Relaxed structures: P42/nmc HfO2(101) on P-3m1 La2O2S(0001)

2 cells of HfO2(101) on 3 of La2O2S(0001), with [1-1-1] along [1-100]; the film is strained by −1.8% and −3.2% in the plane and +4.8% along its normal. The learned potential PET-MAD placed the film on the substrate, for up to three pairs of terminations. DFT then relaxed up to 6 Å on each side of the interface, with the rest of the substrate held and the rest of the film rigid, and the same atoms of each slab alone.

The interface (28 Hf, 18 La, 74 O and 9 S atoms), relaxed in r2SCAN+rVV10:
129
Lattice="0 7.0017 0 -6.0636 -3.5008 0 0 0 56" pbc="T T F"
O -2.026 -1.17 7.398
O -4.048 2.33 7.398
O -0.005 2.33 7.398
La -4.048 -2.337 7.966
La -2.027 1.164 7.966
La -0.006 4.665 7.966
S -4.047 0 9.934
S -0.005 0.001 9.934
S -2.026 3.501 9.934
La -2.028 -1.17 11.891
La -4.049 2.331 11.891
La -0.007 2.331 11.891
O -4.042 -2.334 12.523
O -2.021 1.167 12.523
O 0 4.668 12.523
O -2.021 -1.167 14.303
O -4.042 2.334 14.303
O 0 2.334 14.303
La -4.042 -2.334 14.938
La -2.021 1.167 14.938
La 0 4.668 14.938
S -4.042 0 16.879
S 0 0 16.879
S -2.021 3.501 16.879
La -2.021 -1.167 18.82
La -4.042 2.334 18.82
La 0 2.334 18.82
O -4.042 -2.334 19.455
O -2.021 1.167 19.455
O 0 4.668 19.455
O -2.021 -1.167 21.235
O -4.042 2.334 21.235
O 0 2.334 21.235
La -6.058 1.176 21.877
La -2.014 1.161 21.867
La -4.051 4.658 21.872
S -3.95 -0.051 23.733
S -6.038 -3.442 23.831
S -2.198 3.445 23.897
La -0.07 2.452 25.659
La -1.929 5.841 25.765
La -4.012 1.886 25.917
O -0.021 4.719 25.855
O -1.651 0.974 26.656
O -4.131 -0.733 26.767
O -0.649 3.084 28.054
O -3.741 1.477 28.164
O -3.349 4.33 28.396
O -0.387 6.152 28.383
Hf -1.504 1.122 28.73
Hf -4.476 -0.647 28.77
Hf -4.581 2.92 29.346
Hf -1.473 4.576 29.29
O -5.628 -2.221 29.512
O -2.596 -0.476 29.527
O -5.406 0.836 30.059
O -2.324 2.572 30.08
O -1.565 4.716 31.335
O -4.591 2.967 31.368
O -4.337 -0.986 31.749
O -1.294 0.765 31.775
Hf -5.427 0.901 32.13
Hf -2.384 2.648 32.136
Hf -5.465 -2.517 32.508
Hf -2.433 -0.777 32.493
O -3.532 1.121 32.881
O -0.496 2.88 32.896
O -3.274 4.195 33.278
O -0.248 5.935 33.279
O -5.496 -2.466 34.537
O -2.464 -0.716 34.537
O -5.287 0.661 34.857
O -2.255 2.412 34.857
Hf -3.342 4.303 35.359
Hf -0.311 6.054 35.359
Hf -3.378 0.857 35.556
Hf -0.347 2.607 35.556
O -4.468 2.752 36.064
O -1.436 4.502 36.064
O -4.255 -1.124 36.379
O -1.224 0.626 36.379
O -3.446 0.984 37.61
O -0.414 2.734 37.61
O -3.236 4.111 37.93
O -0.204 5.862 37.93
Hf -4.324 -0.999 38.431
Hf -1.292 0.752 38.431
Hf -4.36 2.556 38.629
Hf -1.328 4.307 38.629
O -5.449 -2.55 39.136
O -2.417 -0.8 39.136
O -5.237 0.576 39.452
O -2.205 2.326 39.452
O -4.427 2.683 40.683
O -1.395 4.434 40.683
O -4.218 -1.191 41.002
O -1.186 0.56 41.002
Hf -5.305 0.701 41.504
Hf -2.273 2.451 41.504
Hf -5.341 -2.746 41.702
Hf -2.309 -0.995 41.702
O -3.398 0.9 42.209
O -0.367 2.65 42.209
O -3.186 4.026 42.525
O -0.154 5.776 42.525
O -5.386 -2.665 43.761
O -2.354 -0.915 43.761
O -5.194 0.507 44.056
O -2.163 2.257 44.056
Hf -3.247 4.138 44.618
Hf -0.215 5.888 44.618
Hf -3.267 0.666 44.735
Hf -0.235 2.416 44.735
O -4.35 2.548 45.33
O -1.318 4.298 45.33
O -4.172 -1.268 45.572
O -1.14 0.482 45.572
O -3.311 0.738 46.788
O -0.279 2.489 46.788
O -3.147 3.969 47.006
O -0.116 5.72 47.006
Hf -4.248 -1.137 47.667
Hf -1.217 0.614 47.667
Hf -4.228 2.354 47.678
Hf -1.196 4.104 47.678
O -5.303 -2.805 48.414
O -2.271 -1.055 48.414
O -5.193 0.485 48.578
O -2.161 2.235 48.578

The strained slab of P42/nmc HfO2(101) alone (28 Hf and 56 O atoms), relaxed in r2SCAN+rVV10:
84
Lattice="0 7.0017 0 -6.0636 -3.5008 0 0 0 33.6" pbc="T T F"
O -3.486 1.047 6.758
O -0.454 2.797 6.758
O -3.371 4.344 6.917
O -0.34 6.095 6.917
Hf -4.435 -0.82 7.652
Hf -1.403 0.931 7.652
Hf -4.426 2.67 7.662
Hf -1.394 4.42 7.662
O -5.521 -2.436 8.327
O -2.489 -0.686 8.327
O -5.366 0.8 8.536
O -2.334 2.55 8.536
O -4.501 2.803 9.758
O -1.469 4.553 9.758
O -4.325 -1.007 9.998
O -1.294 0.743 9.998
Hf -5.409 0.869 10.591
Hf -2.377 2.62 10.591
Hf -5.427 -2.6 10.714
Hf -2.395 -0.85 10.714
O -3.479 1.028 11.273
O -0.447 2.778 11.273
O -3.289 4.205 11.566
O -0.257 5.956 11.566
O -5.488 -2.486 12.807
O -2.456 -0.736 12.807
O -5.279 0.641 13.127
O -2.247 2.391 13.127
Hf -3.335 4.283 13.628
Hf -0.303 6.034 13.628
Hf -3.371 0.837 13.826
Hf -0.339 2.587 13.826
O -4.46 2.732 14.333
O -1.428 4.482 14.333
O -4.248 -1.144 14.649
O -1.216 0.606 14.649
O -3.438 0.964 15.88
O -0.406 2.714 15.88
O -3.228 4.091 16.199
O -0.197 5.841 16.199
Hf -4.316 -1.019 16.701
Hf -1.284 0.732 16.701
Hf -4.352 2.536 16.899
Hf -1.32 4.287 16.899
O -5.441 -2.571 17.406
O -2.409 -0.82 17.406
O -5.229 0.555 17.722
O -2.197 2.306 17.722
O -4.419 2.663 18.953
O -1.387 4.414 18.953
O -4.21 -1.211 19.272
O -1.178 0.539 19.272
Hf -5.297 0.681 19.774
Hf -2.265 2.431 19.774
Hf -5.333 -2.766 19.972
Hf -2.301 -1.015 19.972
O -3.391 0.88 20.479
O -0.359 2.63 20.479
O -3.178 4.006 20.794
O -0.147 5.756 20.794
O -5.378 -2.685 22.031
O -2.346 -0.935 22.031
O -5.187 0.487 22.325
O -2.155 2.237 22.325
Hf -3.239 4.117 22.888
Hf -0.207 5.868 22.888
Hf -3.259 0.646 23.005
Hf -0.227 2.396 23.005
O -4.342 2.527 23.599
O -1.31 4.278 23.599
O -4.164 -1.288 23.841
O -1.132 0.462 23.841
O -3.303 0.718 25.058
O -0.271 2.468 25.058
O -3.14 3.949 25.276
O -0.108 5.699 25.276
Hf -4.241 -1.157 25.937
Hf -1.209 0.593 25.937
Hf -4.22 2.334 25.948
Hf -1.189 4.084 25.948
O -5.295 -2.825 26.684
O -2.263 -1.075 26.684
O -5.185 0.464 26.848
O -2.153 2.215 26.848
